Relaxed structures from a DFT study of As on Si's site next to F on C's site in SiC (P63mc)

They can include metastable forms and reference structures, such as a clean host or a free molecule. Learned potentials proposed many of the starting structures, and made any amorphous part.

A periodic cell (AsC199FSi199), relaxed in r2SCAN:
400
Lattice="15.3894 0 0 -7.6947 13.3276 0 0 0 20.1543" pbc="T T T"
Si 6.157 5.331 -0.001
Si -4.616 7.993 0.003
Si -1.54 7.994 0.002
Si 1.54 7.995 -0.001
Si 4.618 7.996 -0.001
Si 7.695 7.995 0.001
Si -3.079 10.659 0.002
Si -0.002 10.659 0
Si 9.234 10.658 -0.001
Si -1.541 13.326 -0.001
C 1.564 2.673 1.845
C 10.747 2.669 1.846
C 4.608 13.303 1.848
C 7.699 13.304 1.848
C 4.621 2.666 1.884
C 7.689 2.664 1.884
C 13.851 2.654 1.874
C 0.008 5.333 1.874
C 3.083 5.332 1.884
C 6.157 5.331 1.888
C 9.233 5.328 1.887
C 12.308 5.327 1.877
C -1.541 7.989 1.893
C 1.54 7.994 1.888
C 4.618 7.996 1.888
C 7.695 7.994 1.89
C 10.775 7.989 1.895
C -3.08 10.657 1.892
C -0.004 10.656 1.889
C 3.074 10.655 1.883
C 6.155 10.659 1.884
C 9.235 10.656 1.89
C -4.619 13.324 1.887
C -1.544 13.324 1.888
C 1.532 13.322 1.881
Si 0.053 1.748 2.422
Si 12.259 1.748 2.425
Si 3.087 1.775 2.509
Si 6.154 1.774 2.517
Si 9.222 1.772 2.509
Si 1.547 4.442 2.504
Si 4.621 4.442 2.518
Si 7.694 4.44 2.519
Si 10.769 4.435 2.51
Si -1.534 4.46 2.472
Si -3.078 7.097 2.529
Si 0.002 7.109 2.518
Si 3.08 7.109 2.519
Si 6.157 7.107 2.52
Si 9.233 7.104 2.522
Si -4.618 9.766 2.525
Si -1.543 9.767 2.523
Si 1.536 9.77 2.519
Si 4.616 9.773 2.518
Si 7.693 9.771 2.52
Si -6.157 12.431 2.517
Si -3.081 12.434 2.521
Si -0.007 12.434 2.518
Si 3.068 12.429 2.507
Si 6.153 12.438 2.502
C 12.249 1.748 4.279
C 0.068 1.752 4.274
C 3.086 1.777 4.408
C 6.153 1.773 4.412
C 9.223 1.769 4.406
C -1.523 4.424 4.383
C 1.55 4.444 4.404
C 4.622 4.443 4.414
C 7.696 4.438 4.415
C 10.774 4.43 4.408
C -3.073 7.072 4.431
C 0.002 7.101 4.415
C 3.082 7.111 4.415
C 6.157 7.109 4.416
C 9.234 7.101 4.417
C -4.62 9.761 4.421
C -1.546 9.761 4.419
C 1.534 9.77 4.413
C 4.615 9.778 4.414
C 7.691 9.775 4.415
C -6.166 12.438 4.419
C -3.087 12.433 4.417
C -0.012 12.431 4.412
C 3.064 12.432 4.403
C 6.15 12.45 4.401
Si 13.856 2.598 4.557
Si 3.069 -0.001 5.04
Si 15.378 0.015 5.04
Si 1.549 2.669 5.008
Si 4.622 2.666 5.039
Si 7.69 2.661 5.039
Si 10.762 2.657 5.026
Si 0.018 5.326 5.031
Si 3.089 5.336 5.04
Si 6.161 5.332 5.04
Si 9.237 5.324 5.04
Si -1.542 7.982 5.046
Si 1.543 7.998 5.042
Si 4.621 8.002 5.04
Si 7.696 7.997 5.04
Si 10.777 7.978 5.046
Si -3.084 10.655 5.042
Si -0.008 10.655 5.04
Si 3.072 10.661 5.038
Si 6.153 10.672 5.037
Si 9.229 10.661 5.043
Si -1.548 13.323 5.039
Si 1.526 13.321 5.035
Si 4.598 13.324 5.015
Si 12.319 5.279 5.062
F 13.867 2.119 6.108
C 3.06 0.008 6.93
C 15.315 0.092 6.949
C 10.723 2.641 6.914
C 1.604 2.671 6.911
C 4.628 2.671 6.927
C 7.68 2.662 6.928
C 3.096 5.345 6.93
C 6.166 5.336 6.929
C 9.242 5.322 6.929
C 0.051 5.421 6.924
C -1.543 7.982 6.934
C 1.554 8.02 6.929
C 4.625 8.009 6.929
C 7.698 8.001 6.928
C 10.784 7.968 6.934
C -3.088 10.657 6.931
C -0.012 10.654 6.928
C 3.072 10.669 6.927
C 6.151 10.682 6.926
C 9.22 10.678 6.931
C -1.557 13.324 6.927
C 1.507 13.314 6.924
C 4.569 13.326 6.907
C 12.366 5.203 6.954
Si 1.513 0.901 7.564
Si 4.605 0.893 7.558
Si 7.676 0.885 7.557
Si 10.734 0.878 7.551
Si 9.223 3.543 7.553
As -0.032 3.574 7.602
Si 3.104 3.569 7.56
Si 6.159 3.557 7.559
Si -1.539 6.201 7.572
Si 4.633 6.232 7.559
Si 7.707 6.223 7.559
Si 10.805 6.164 7.566
Si 1.576 6.256 7.569
Si -3.079 8.878 7.561
Si -0.001 8.88 7.561
Si 3.086 8.902 7.559
Si 6.163 8.902 7.558
Si 9.237 8.885 7.56
Si -1.549 11.547 7.559
Si 1.526 11.546 7.557
Si -4.625 11.557 7.559
Si 4.606 11.567 7.552
Si 7.67 11.606 7.56
Si 13.655 1.022 7.654
Si 12.303 3.335 7.71
C 1.534 0.906 9.463
C 4.613 0.894 9.455
C 7.688 0.89 9.454
C 10.765 0.893 9.456
C 13.845 0.896 9.526
C 3.087 3.563 9.457
C 6.158 3.559 9.456
C 9.23 3.552 9.456
C -1.534 6.214 9.47
C 1.551 6.236 9.462
C 4.624 6.229 9.455
C 7.701 6.224 9.455
C 10.778 6.218 9.46
C -3.077 8.886 9.457
C 0 8.886 9.457
C 3.083 8.896 9.456
C 6.16 8.896 9.453
C 9.236 8.891 9.454
C -4.619 11.558 9.455
C -1.543 11.552 9.454
C 1.534 11.553 9.454
C 4.614 11.564 9.453
C 7.692 11.566 9.457
C 0.037 3.588 9.573
C 12.285 3.567 9.565
Si -0.001 0.009 10.094
Si 3.074 0.008 10.078
Si 6.151 0.002 10.077
Si 9.228 0.002 10.078
Si 12.3 0.007 10.1
Si 1.567 2.674 10.113
Si 4.622 2.67 10.08
Si 7.693 2.667 10.078
Si 10.755 2.665 10.115
Si 13.842 2.676 10.136
Si -3.083 5.339 10.111
Si 3.086 5.34 10.082
Si 6.161 5.336 10.077
Si 9.237 5.329 10.078
Si 0.018 5.365 10.118
Si -4.616 7.997 10.076
Si -1.538 7.998 10.082
Si 1.545 8.01 10.083
Si 4.622 8.006 10.077
Si 7.697 8.003 10.076
Si -6.159 10.67 10.074
Si -3.081 10.665 10.077
Si -0.003 10.665 10.078
Si 3.078 10.672 10.077
Si 6.155 10.675 10.075
C 0.006 0.006 11.983
C 3.078 0.004 11.969
C 6.154 0.002 11.967
C 9.229 0.002 11.97
C 12.305 0.005 11.984
C -1.532 2.676 12.011
C 1.551 2.668 11.993
C 4.619 2.669 11.97
C 7.694 2.667 11.969
C 10.763 2.663 11.995
C -3.075 5.345 11.995
C 0.005 5.35 11.997
C 3.082 5.337 11.971
C 6.159 5.335 11.967
C 9.236 5.333 11.969
C -4.616 8 11.968
C -1.538 8.002 11.973
C 1.541 8.005 11.972
C 4.619 8.003 11.966
C 7.696 8.001 11.966
C -6.156 10.667 11.965
C -3.079 10.665 11.967
C -0.002 10.665 11.968
C 3.077 10.669 11.968
C 6.155 10.67 11.966
Si 0.008 1.78 12.617
Si 3.086 1.777 12.609
Si 6.156 1.779 12.598
Si 9.227 1.776 12.609
Si 12.31 1.781 12.616
Si 4.621 4.446 12.598
Si 7.696 4.444 12.597
Si 10.773 4.447 12.608
Si -1.536 4.456 12.62
Si 1.545 4.45 12.61
Si -3.077 7.117 12.609
Si 0.002 7.123 12.612
Si 3.081 7.115 12.598
Si 6.158 7.113 12.596
Si 9.235 7.111 12.596
Si -4.619 9.777 12.595
Si -1.54 9.778 12.598
Si 1.539 9.781 12.598
Si 4.617 9.78 12.596
Si 7.695 9.778 12.594
Si -6.154 12.442 12.602
Si -3.079 12.441 12.597
Si -0.003 12.441 12.597
Si 3.073 12.443 12.604
Si 6.156 12.445 12.601
C 0.005 1.779 14.506
C 3.083 1.777 14.501
C 6.156 1.777 14.493
C 9.23 1.776 14.501
C 12.311 1.779 14.505
C -1.537 4.45 14.509
C 1.542 4.447 14.502
C 4.619 4.445 14.494
C 7.695 4.444 14.493
C 10.772 4.446 14.501
C -3.077 7.116 14.502
C 0.001 7.117 14.504
C 3.079 7.113 14.494
C 6.157 7.111 14.492
C 9.234 7.111 14.492
C -4.617 9.775 14.492
C -1.54 9.777 14.495
C 1.538 9.778 14.494
C 4.616 9.777 14.491
C 7.695 9.776 14.491
C -6.153 12.439 14.497
C -3.078 12.44 14.493
C -0.002 12.44 14.493
C 3.075 12.441 14.497
C 6.156 12.441 14.496
Si 0.002 0 15.117
Si 3.081 -0.001 15.118
Si 6.155 0 15.115
Si 9.23 0 15.118
Si 12.31 0 15.117
Si -1.537 2.669 15.12
Si 1.544 2.668 15.119
Si 4.62 2.667 15.116
Si 7.692 2.666 15.116
Si 10.77 2.667 15.118
Si -3.078 5.337 15.121
Si 0.003 5.338 15.122
Si 3.081 5.336 15.116
Si 6.157 5.334 15.115
Si 9.233 5.334 15.116
Si -4.618 8 15.118
Si -1.539 8.003 15.122
Si 1.541 8.002 15.119
Si 4.618 8 15.114
Si 7.696 7.999 15.114
Si -6.154 10.662 15.114
Si -3.079 10.664 15.116
Si -0.001 10.664 15.116
Si 3.077 10.664 15.115
Si 6.156 10.663 15.112
C 6.155 -0.001 17.005
C -1.538 2.666 17.006
C 1.543 2.667 17.005
C 4.62 2.666 17.003
C 7.692 2.666 17.003
C 10.77 2.666 17.005
C -3.079 5.334 17.008
C 0.002 5.334 17.008
C 3.081 5.335 17.003
C 6.157 5.333 17.004
C 9.232 5.334 17.003
C -4.617 7.998 17.007
C -1.539 7.999 17.01
C 1.54 7.999 17.007
C 4.618 7.998 17.004
C 7.696 7.997 17.004
C -6.154 10.66 17.003
C -3.078 10.661 17.006
C -0.001 10.662 17.006
C 3.076 10.661 17.003
C 6.156 10.66 16.999
C -7.693 13.325 17.004
C -4.615 13.326 17.005
C 1.535 13.326 17.005
C 4.616 13.325 17.003
Si 1.542 0.887 17.628
Si 4.617 0.889 17.634
Si 7.692 0.888 17.633
Si 10.769 0.886 17.628
Si 13.85 0.886 17.626
Si 0.002 3.555 17.629
Si 3.084 3.558 17.628
Si 6.156 3.556 17.633
Si 9.228 3.557 17.628
Si 12.31 3.555 17.629
Si -1.539 6.222 17.635
Si 1.542 6.222 17.633
Si 4.619 6.222 17.634
Si 7.695 6.221 17.634
Si 10.771 6.221 17.634
Si -3.079 8.885 17.638
Si 0 8.885 17.637
Si 3.079 8.885 17.635
Si 6.157 8.884 17.633
Si 9.234 8.884 17.636
Si -4.617 11.549 17.635
Si 1.538 11.549 17.634
Si 4.617 11.545 17.627
Si 7.695 11.545 17.627
Si -1.54 11.55 17.636
C 1.541 0.886 19.52
C 4.616 0.888 19.53
C 7.691 0.887 19.528
C 10.768 0.885 19.519
C 13.85 0.882 19.519
C 0.002 3.554 19.522
C 3.087 3.559 19.517
C 6.156 3.555 19.528
C 9.224 3.557 19.517
C 12.309 3.552 19.522
C -1.539 6.218 19.529
C 1.543 6.22 19.527
C 4.62 6.221 19.529
C 7.694 6.22 19.53
C 10.77 6.219 19.529
C -3.079 8.883 19.534
C -0.001 8.882 19.533
C 3.078 8.882 19.53
C 6.157 8.882 19.529
C 9.235 8.882 19.533
C -4.617 11.548 19.531
C -1.541 11.548 19.532
C 1.537 11.547 19.529
C 4.616 11.539 19.517
C 7.695 11.539 19.518
Si 1.553 2.669 20.124
Si 4.619 2.666 20.149
Si 7.691 2.665 20.149
Si 10.758 2.667 20.125
Si 13.85 2.662 20.13
Si 0.005 5.332 20.14
Si 3.083 5.332 20.148
Si 12.308 5.33 20.142
Si 3.076 10.657 20.149
Si 6.156 10.657 20.148
Si 1.535 13.324 20.147
Si 4.613 13.313 20.126
Si 7.697 13.313 20.126
Si 9.231 5.33 20.151
Si -4.617 13.325 20.15
